Relaxed surfaces of ScRe3N6 (P6322)

Miller indices refer to the conventional cell with roughly a = 4.9 Å, c = 11.0 Å. A slab's termination, or an adsorbate's site, needn't be the most stable one. Unless it was free, the lattice is the bulk crystal's, which may come from another functional.

A (0001) slab (24 N, 12 Re and 4 Sc atoms), relaxed in r2SCAN:
40
Lattice="4.8541 0 0 0 8.4076 0 0 0 25.9588" pbc="T T F"
Sc 4.818 5.606 7.787
N 0.791 4.211 8.937
N 0.801 6.995 8.938
N 0.816 1.406 8.959
N 3.254 2.813 8.975
N 3.222 5.61 8.966
N 3.247 8.392 8.975
Re 1.622 0.021 10.172
Re 4.046 1.396 10.196
Re 1.634 2.788 10.171
Re 4.029 4.188 10.244
Re 1.618 5.598 10.231
Re 4.04 7.03 10.245
N 0.812 1.417 11.447
N 3.246 2.788 11.472
N 0.812 4.179 11.457
N 3.222 5.62 11.489
N 0.833 7.019 11.458
N 3.212 8.405 11.473
Sc 0.019 2.8 12.968
Sc 2.408 7.003 12.991
N 4.059 1.417 14.47
N 1.594 2.815 14.501
N 4.069 4.201 14.486
N 1.615 5.621 14.512
N 4.036 6.992 14.487
N 1.615 8.383 14.502
Re 0.809 1.395 15.728
Re 3.241 2.826 15.714
Re 3.252 8.392 15.715
Re 0.805 4.225 15.787
Re 3.235 5.599 15.763
Re 0.794 6.992 15.788
N 1.636 0.007 17.021
N 4.059 1.406 16.993
N 1.627 2.791 17.021
N 4.034 4.189 16.983
N 1.611 5.61 16.999
N 4.027 7.017 16.984
Sc 2.463 1.403 18.172

A (0001) slab (12 N, 6 Re and 2 Sc atoms), relaxed in r2SCAN with the first 10 atoms held:
20
Lattice="4.8541 0 0 -2.4271 4.2038 0 0 0 24.4477" pbc="T T F"
N 1.63 0.011 9.957
N 4.03 1.406 9.957
N 1.621 2.787 9.957
Sc 2.427 1.401 11.468
N 3.224 0.011 12.979
N 0.824 1.406 12.979
N 3.233 2.787 12.979
Re 1.611 0 14.233
Re -0.805 1.395 14.233
Re 1.622 2.809 14.233
N 1.622 0.006 7.516
N 4.038 1.402 7.516
N 1.621 2.796 7.516
Re 0.8 1.401 8.689
Re -1.614 2.811 8.689
Re 0.814 4.196 8.689
N 0.808 1.414 15.503
N -1.607 2.797 15.503
N 0.799 4.197 15.503
Sc 0 2.803 16.764

A (10-13) slab (48 N, 24 Re and 8 Sc atoms), relaxed in r2SCAN with the first 34 atoms held:
80
Lattice="4.8541 0 0 2.4271 16.7734 0 0 0 25.5656" pbc="T T F"
N 1.621 8.015 10.68
Re 5.66 9.888 10.705
N 6.484 11.771 10.721
Sc 2.427 13.813 10.94
Re 1.611 0.97 11.171
N 0.806 2.862 11.18
N 3.233 15.851 11.163
Sc 4.854 4.9 11.402
N 4.057 6.942 11.622
Re 3.233 8.825 11.637
N 4.048 10.698 11.662
N 3.224 1.788 12.121
N 5.678 14.813 12.073
Re 6.476 16.694 12.091
N 1.603 5.892 12.542
Re 5.67 7.776 12.557
N 1.603 9.66 12.572
N 0.824 0.739 13.041
N 3.224 13.764 12.993
Re 4.049 15.631 13.023
N 4.048 4.854 13.452
Re 3.233 6.727 13.477
N 4.057 8.611 13.492
Sc 4.854 10.652 13.712
N 5.66 12.691 13.934
Re 6.465 14.582 13.943
N 5.66 16.474 13.951
Sc 2.427 1.739 14.174
N 1.63 3.781 14.393
Re 5.66 5.664 14.409
N 1.621 7.537 14.434
N 3.251 11.652 14.845
Re 4.049 13.533 14.863
N 3.224 15.401 14.892
N 5.874 7.071 7.269
N 0.797 3.569 7.432
N 4.149 14.982 7.661
Re 1.537 5.49 7.755
N 4.085 11.513 7.892
Re 3.453 13.461 8.198
N 3.227 2.226 8.33
N 3.274 5.92 8.27
Sc 2.341 0.153 8.355
Re 4.039 4.147 8.465
Sc 2.399 8.119 8.697
N 6.558 13.774 8.745
N 1.649 10.151 8.786
Re 5.706 12.034 8.927
N 0.819 1.198 9.272
Re 1.636 3.108 9.3
N 0.787 5.048 9.457
N 4.029 9.079 9.735
Re 3.26 10.999 9.766
N 4.143 12.963 9.937
N 3.222 0.131 10.22
Re 4.047 2.004 10.235
N 3.25 3.872 10.291
N 4.049 2.718 15.234
Re 3.248 4.6 15.328
N 4.027 6.5 15.358
N 5.633 10.482 15.657
Re 6.485 12.426 15.807
N 5.681 14.332 15.836
N 1.63 1.55 16.079
Re 0.785 3.508 16.265
N 1.631 5.432 16.292
Sc 2.386 7.435 16.432
Re 4.041 11.382 16.653
N 3.236 13.273 16.775
N 3.264 9.627 16.895
Sc 2.45 15.295 16.895
Re 3.238 2.422 17.051
N 4.018 4.252 17.189
N 4.03 0.672 17.339
Re 1.508 10.043 17.369
N 5.649 11.968 17.685
Re 0.932 1.095 17.807
N 5.834 8.462 17.834
N 1.647 2.991 18.114
N 3.898 16.285 18.258

A (11-23) slab (72 N, 36 Re and 12 Sc atoms), relaxed in r2SCAN with the first 44 atoms held:
120
Lattice="8.4076 0 0 4.2038 13.2406 0 0 0 26.5551" pbc="T T F"
N 4.215 5.082 10.974
N 6.991 5.077 10.981
N 9.814 5.067 10.997
Sc 1.401 2.923 11.504
N 1.406 0.78 12.012
N 4.215 0.765 12.035
N 6.991 0.77 12.027
Re 8.408 5.681 12.343
Re 2.809 5.675 12.352
Re 5.599 5.675 12.352
N 4.193 7.176 12.353
N 7.001 7.161 12.375
N 9.825 7.171 12.36
Sc 11.21 8.876 12.518
N 4.193 10.577 12.683
N 7.001 10.592 12.66
N 9.825 10.582 12.676
Re 5.599 12.077 12.684
Re 8.408 12.071 12.693
Re 11.216 12.077 12.684
N 2.787 3.742 13.008
N 5.61 3.732 13.024
N 8.418 3.747 13.001
Sc 5.605 1.589 13.531
N 9.814 12.686 14.039
N 4.215 12.671 14.062
N 6.991 12.676 14.055
Re 1.395 4.341 14.379
Re 4.204 4.347 14.37
Re 7.013 4.341 14.379
N 2.798 5.826 14.402
N 5.621 5.836 14.387
N 8.397 5.841 14.38
Sc 7.006 7.542 14.545
N 5.621 9.247 14.703
N 8.397 9.242 14.71
N 11.205 9.257 14.688
Re 4.204 10.737 14.72
Re 7.013 10.743 14.711
Re 9.803 10.743 14.711
N 4.215 2.413 15.028
N 6.991 2.408 15.035
N 1.406 2.398 15.051
Sc 1.401 0.254 15.559
N 7 8.485 7.12
N 1.496 2.998 7.607
N 6.843 3.069 7.718
N 4.214 9.806 8.114
N 9.812 9.814 8.101
N 4.197 3.514 8.171
Re 5.596 8.466 8.352
Re 8.419 8.488 8.36
N 8.373 0.064 8.534
N 5.628 0.216 8.547
Re 2.81 8.517 8.472
Sc 11.184 11.609 8.534
N 2.86 0.371 8.552
Re 1.296 1.636 8.656
Re 7.063 1.682 8.729
Re 4.237 1.775 8.759
Sc 2.523 4.404 8.903
N 2.803 6.534 8.904
N 5.609 6.517 8.904
N 8.43 6.577 8.9
Sc 5.84 4.358 9.275
N 2.73 2.291 10.011
N 5.642 2.197 10.089
N 8.404 2.157 10.1
Re 4.216 7.05 10.335
Re 7.017 7.058 10.324
Re 9.794 7.05 10.325
N 5.619 8.571 10.345
N 2.802 8.553 10.393
N 8.408 8.584 10.351
Re 2.808 0.226 10.644
Sc 7.008 10.219 10.627
N 5.646 11.94 10.62
N 8.377 11.943 10.619
N 11.194 11.926 10.605
Re 8.412 0.148 10.677
Re 5.595 0.189 10.653
N 5.61 11.332 16.08
N 8.429 11.298 16.125
N 11.181 11.301 16.125
Re 2.816 2.998 16.382
Re 5.596 3.001 16.394
Re 8.407 3.028 16.38
N 4.194 4.498 16.42
N 9.829 4.498 16.431
Sc 2.801 6.188 16.44
N 6.993 4.493 16.45
N 4.201 7.818 16.697
N 6.995 7.816 16.652
N 9.819 7.826 16.706
Re 8.412 9.335 16.734
Re 11.216 9.342 16.738
Re 5.591 9.36 16.748
N 5.604 0.94 16.939
N 2.75 1.045 17.059
N 8.478 1.071 17.063
Sc 9.786 12.032 17.757
N 4.21 9.791 18.161
N 7.011 9.781 18.157
N 9.806 9.874 18.163
Re 6.972 1.421 18.307
Re 4.257 1.453 18.327
Re 1.39 1.826 18.541
N 2.888 2.979 18.504
N 5.637 2.998 18.532
N 8.312 3.099 18.519
Sc 6.912 4.762 18.533
Re 7.016 7.874 18.56
Re 4.199 7.905 18.69
Re 9.804 7.929 18.702
N 8.426 6.598 18.94
N 5.587 6.592 18.962
N 8.469 13.209 19.198
N 11.135 13.212 19.223
N 1.423 0.891 19.94
N 2.782 7.931 19.937

A (11-25) slab (84 N, 42 Re and 14 Sc atoms), relaxed in r2SCAN with the first 53 atoms held:
140
Lattice="8.4076 0 0 4.2038 16.4184 0 0 0 25.7817" pbc="T T F"
N 5.61 3.384 10.938
N 2.787 3.37 10.95
N 8.418 3.364 10.956
Sc 5.605 5.587 10.975
N 2.787 7.803 11
N 5.61 7.789 11.013
N 8.418 7.809 10.994
Re 2.809 1.335 11.109
Re 5.599 1.335 11.109
Re 8.408 1.327 11.116
N 4.193 11.292 11.213
N 7.001 11.272 11.231
N 9.825 11.285 11.218
Sc 11.21 12.899 11.793
N 4.193 14.506 12.373
N 7.001 14.526 12.354
N 9.825 14.512 12.367
Re 7.013 8.044 12.476
Re 9.803 8.044 12.476
Re 4.204 8.052 12.469
N 1.406 1.59 12.573
N 4.215 1.57 12.591
N 6.991 1.576 12.585
Sc 1.401 3.793 12.61
N 4.215 6.015 12.629
N 6.991 6.009 12.635
N 9.814 5.995 12.647
Re 5.599 15.96 12.744
Re 11.216 15.96 12.744
N 8.397 9.498 12.847
Re 8.408 15.952 12.751
N 2.798 9.478 12.866
N 5.621 9.492 12.853
Sc 7.006 11.105 13.427
N 5.621 12.718 14.002
N 8.397 12.712 14.007
N 11.205 12.732 13.989
Re 2.809 6.25 14.111
Re 5.599 6.25 14.111
Re 8.408 6.258 14.104
Sc 5.605 1.999 14.245
N 4.215 16.195 14.226
N 6.991 16.201 14.22
N 9.814 16.215 14.207
N 2.787 4.215 14.27
N 5.61 4.201 14.282
N 8.418 4.221 14.264
Re 4.204 14.158 14.386
Re 7.013 14.166 14.379
Re 9.803 14.166 14.379
N 4.193 7.704 14.482
N 7.001 7.684 14.5
N 9.825 7.698 14.488
N 7.002 13.776 6.422
N 1.368 3.931 7.429
N 5.629 6.934 7.442
N 4.273 3.94 7.459
N 6.983 3.87 7.51
N 2.753 6.728 7.47
N 8.5 6.831 7.56
Re 5.616 13.455 7.614
N 5.611 11.405 7.697
N 8.426 11.577 7.716
N 11.216 11.557 7.731
Re 8.423 13.538 7.652
N 4.249 14.835 7.739
N 9.82 14.873 7.711
Re 11.237 13.514 7.782
Sc 5.622 9.085 7.914
Re 2.815 5.065 7.957
Re 8.358 5.178 8.07
Re 5.66 5.291 8.052
Sc 7.007 0.037 8.599
N 2.806 1.742 9.091
N 5.636 1.701 9.061
N 8.384 1.695 9.069
Sc 9.864 7.436 9.22
Re 4.213 11.661 9.207
Re 7.017 11.667 9.199
Re 9.801 11.672 9.2
N 4.215 9.599 9.346
N 6.999 9.604 9.351
N 9.815 9.61 9.353
Re 1.407 3.135 9.467
Re 4.209 3.136 9.471
Re 7.01 3.168 9.485
N 4.21 5.248 9.47
N 1.417 5.262 9.476
N 7.032 5.293 9.534
N 5.621 13.12 9.588
N 8.398 13.153 9.607
N 11.219 13.128 9.657
Sc 6.995 14.654 10.277
N 5.619 16.304 10.727
N 8.395 16.296 10.733
N 11.205 16.318 10.708
Re 2.804 9.842 10.832
Re 5.599 9.845 10.849
Re 8.415 9.851 10.827
Sc 2.789 9.386 14.93
N 4.195 10.856 15.611
N 7.014 10.879 15.563
N 9.822 10.891 15.634
N 4.187 2.357 15.724
Re 1.38 4.428 15.733
Re 4.217 4.445 15.722
N 1.398 2.327 15.765
N 6.986 2.315 15.78
Re 7.004 4.413 15.752
N 5.608 14.391 15.862
N 8.415 14.407 15.873
N 11.202 14.405 15.875
Sc 1.371 0.116 15.962
Re 5.598 12.333 16.019
Re 8.412 12.345 16.013
Re 11.22 12.341 16.024
N 2.796 5.851 16.192
N 5.641 5.884 16.162
N 8.374 5.886 16.161
Sc 7.011 7.602 16.594
Re 5.536 2.346 17.229
Re 2.857 2.388 17.177
Re 8.405 2.429 17.209
Sc 9.808 14.928 17.296
Re 7.028 10.482 17.439
N 5.607 9.11 17.517
N 8.458 9.15 17.495
N 4.225 12.424 17.506
N 7.009 12.451 17.485
N 9.811 12.598 17.523
Re 4.217 10.458 17.566
Re 9.815 10.539 17.607
N 2.737 0.752 17.69
N 8.447 0.772 17.68
N 5.595 0.695 17.796
N 6.978 3.688 17.764
N 1.43 3.835 17.804
N 4.22 3.865 17.814
Sc 2.812 5.229 18.154
N 2.798 10.191 18.8

A (10-12) slab (48 N, 24 Re and 8 Sc atoms), relaxed in r2SCAN:
80
Lattice="4.8541 0 0 0 13.8919 0 0 0 27.8762" pbc="T T F"
N 4.102 4.331 7.325
N 3.401 11.555 7.274
Re 3.298 2.991 8.014
N 4.083 1.034 8.112
N 3.219 8.183 8.091
Re 3.926 10.107 8.079
Sc 4.786 12.84 8.396
N 1.585 3.592 8.481
N 0.825 10.627 8.468
Re 1.614 8.947 9.023
Re 0.801 1.954 9.073
N 1.574 0.075 9.243
N 0.835 7.061 9.193
Sc 0.079 5.065 9.352
N 4.045 2.997 9.797
N 3.205 9.984 9.852
Re 3.193 1.038 10.043
Re 4.071 8.039 10.016
N 3.286 6.145 10.306
N 4.021 13.073 10.334
N 1.589 1.99 10.897
N 0.826 8.958 10.867
Re 1.642 7.096 11.118
Re 0.781 0.133 11.161
N 0.817 5.258 11.436
N 1.6 12.17 11.509
Sc 2.392 10.09 11.822
N 4.005 1.126 11.914
N 3.251 8.085 11.891
Re 4.056 6.237 12.222
Re 3.214 13.174 12.24
N 3.251 4.382 12.641
N 4.007 11.341 12.632
Sc 2.447 2.35 12.886
N 1.615 0.29 13.013
N 0.813 7.227 12.993
Re 1.637 5.402 13.355
Re 0.782 12.349 13.369
N 0.84 3.569 13.768
N 1.588 10.519 13.768
N 3.267 6.405 14.108
N 4.015 13.347 14.108
Re 4.064 4.572 14.521
Re 3.209 11.517 14.507
N 3.24 2.747 14.883
N 4.042 9.684 14.863
Sc 0.02 7.625 14.99
N 0.824 5.592 15.235
N 1.58 12.526 15.244
Re 0.787 10.692 15.636
Re 1.629 3.737 15.654
N 0.824 1.889 15.985
N 1.578 8.849 15.963
Sc 4.819 13.776 16.054
N 3.244 4.716 16.44
N 4.027 11.697 16.367
Re 3.209 9.842 16.716
Re 4.069 2.878 16.759
N 3.253 1.017 17.009
N 4.016 7.985 16.979
N 1.594 10.794 17.542
N 0.859 3.829 17.57
Re 0.766 8.937 17.833
Re 1.644 1.936 17.861
N 0.778 13.883 18.024
N 1.618 6.977 18.079
Sc 2.506 4.909 18.524
N 4.001 9.899 18.633
N 3.262 2.914 18.684
Re 3.228 8.021 18.803
Re 4.042 1.027 18.854
N 4.012 6.382 19.395
N 3.252 13.24 19.409
Sc 2.359 11.027 19.48
N 0.792 1.792 19.785
N 1.656 8.94 19.765
Re 1.499 13.76 19.797
Re 0.871 6.983 19.863
N 1.675 5.644 20.552
N 0.974 12.312 20.602

A (10-13) slab (96 N, 48 Re and 16 Sc atoms), relaxed in r2SCAN:
160
Lattice="4.8541 0 0 0 33.5467 0 0 0 26.0172" pbc="T T F"
N 3.918 5.602 7.343
N 4.089 2.147 7.44
N 3.368 30.123 7.72
Re 3.381 4.021 7.809
N 0.968 13.453 7.791
N 0.774 9.988 7.93
N 3.181 26.636 7.855
N 4.127 21.292 8.083
Re 3.894 28.548 8.202
N 1.604 0.858 8.323
N 1.624 4.444 8.277
Re 1.483 11.877 8.297
N 4.103 17.885 8.372
Re 0.826 2.689 8.523
Sc 2.442 6.618 8.645
Re 3.431 19.796 8.701
N 0.762 25.288 8.745
N 0.793 28.966 8.685
N 3.22 8.664 8.79
N 3.24 12.31 8.779
Sc 4.744 23.197 8.768
Re 1.571 27.208 8.902
Re 4.021 10.553 8.992
Sc 2.426 14.475 9.133
Sc 4.82 31.165 9.083
N 1.673 16.516 9.23
N 4.071 33.181 9.193
Re 3.224 1.572 9.266
N 1.702 20.152 9.298
Re 0.871 18.398 9.425
N 4.082 3.516 9.532
N 0.818 7.567 9.698
N 3.207 24.242 9.68
Re 4.024 26.159 9.717
Re 1.622 9.479 9.794
N 3.159 28.086 9.916
N 0.759 11.414 10.012
N 1.614 32.091 10.136
Re 0.832 0.453 10.166
N 4.056 15.425 10.172
Re 3.279 17.349 10.222
N 1.629 2.333 10.326
N 4.133 19.315 10.436
N 3.207 6.47 10.621
Re 1.576 25.052 10.64
Re 4.04 8.339 10.672
N 0.749 23.179 10.652
N 0.789 26.922 10.724
N 3.243 10.217 10.809
N 4.065 1.251 11.112
N 1.656 14.353 11.12
Re 0.838 16.225 11.131
N 4.073 31.05 11.072
Re 3.249 32.933 11.07
N 1.661 18.089 11.236
Sc 0.023 3.27 11.487
Sc 2.395 20.096 11.483
N 0.8 5.373 11.622
Re 1.596 7.279 11.59
N 0.794 9.158 11.638
N 3.182 22.146 11.623
Re 3.987 24.028 11.586
N 3.19 25.892 11.571
Sc 2.399 27.913 11.933
N 1.631 0.185 12.026
Sc 4.837 11.167 11.993
Re 0.826 31.865 12.032
N 4.08 13.281 12.119
Re 3.26 15.174 12.079
N 4.073 17.043 12.079
N 1.653 29.978 12.072
Re 4.041 6.227 12.521
N 3.221 8.092 12.521
Re 1.574 22.999 12.532
N 0.751 24.858 12.511
N 3.241 4.356 12.554
N 0.774 21.128 12.562
N 4.045 32.716 12.944
Re 0.838 14.131 13.034
N 1.624 16.007 13.007
N 4.051 28.961 13.01
Re 3.266 30.838 12.984
N 1.618 12.253 13.073
N 0.793 3.33 13.496
Re 1.614 5.195 13.496
N 0.814 7.066 13.463
N 3.178 20.111 13.507
Re 4.002 21.969 13.485
N 3.201 23.84 13.455
N 4.08 14.99 13.945
N 1.646 27.925 13.938
Re 0.833 29.794 13.938
N 1.653 31.687 13.898
Sc 2.41 0.255 14.024
N 4.058 11.237 13.991
Re 3.253 13.103 13.985
Sc 4.826 17.055 14.084
N 3.221 2.263 14.379
Re 4.023 4.142 14.427
N 3.227 6.049 14.395
N 0.763 19.076 14.447
Re 1.56 20.94 14.432
N 0.755 22.822 14.394
Sc 2.45 8.152 14.53
Sc 4.822 24.873 14.534
N 4.088 26.879 14.781
N 1.638 10.171 14.905
Re 0.822 12.036 14.947
N 1.646 13.918 14.945
Re 3.265 28.743 14.886
N 4.083 30.615 14.897
N 0.816 1.204 15.208
Re 1.612 3.082 15.346
N 3.217 18.046 15.293
N 0.78 4.951 15.396
Re 4.003 19.916 15.378
N 3.176 21.789 15.365
N 1.706 25.654 15.581
N 4.056 9.089 15.691
Re 0.852 27.619 15.795
N 1.629 29.544 15.845
Re 3.259 10.969 15.851
N 4.041 12.878 15.881
N 3.186 0.008 16.005
N 0.732 16.882 16.101
Re 4.049 1.942 16.224
N 3.245 3.855 16.319
Re 1.597 18.81 16.3
N 0.779 20.727 16.338
N 1.655 7.905 16.485
Re 3.298 26.571 16.592
N 4.129 24.817 16.72
Re 0.797 9.85 16.751
N 1.644 11.787 16.825
N 4.1 28.452 16.787
Sc 2.393 13.803 16.935
Sc 4.854 30.494 16.884
Re 1.594 0.869 17.025
Re 3.998 17.761 17.115
N 0.793 2.758 17.227
Sc 2.317 21.771 17.249
N 0.813 32.658 17.238
N 3.22 16.003 17.332
N 3.189 19.681 17.273
Re 1.004 25.173 17.316
Sc 0.015 4.804 17.372
Re 3.253 8.733 17.495
N 1.676 27.083 17.645
N 4.051 6.978 17.74
N 4.031 10.564 17.694
Re 3.91 33.091 17.72
Re 1.467 16.42 17.815
N 1.699 23.677 17.934
N 3.201 1.434 18.087
Re 0.954 7.401 18.209
N 0.754 18.333 18.162
N 3.395 31.515 18.226
N 0.941 14.845 18.297
N 1.662 9.275 18.577
N 1.49 5.82 18.674
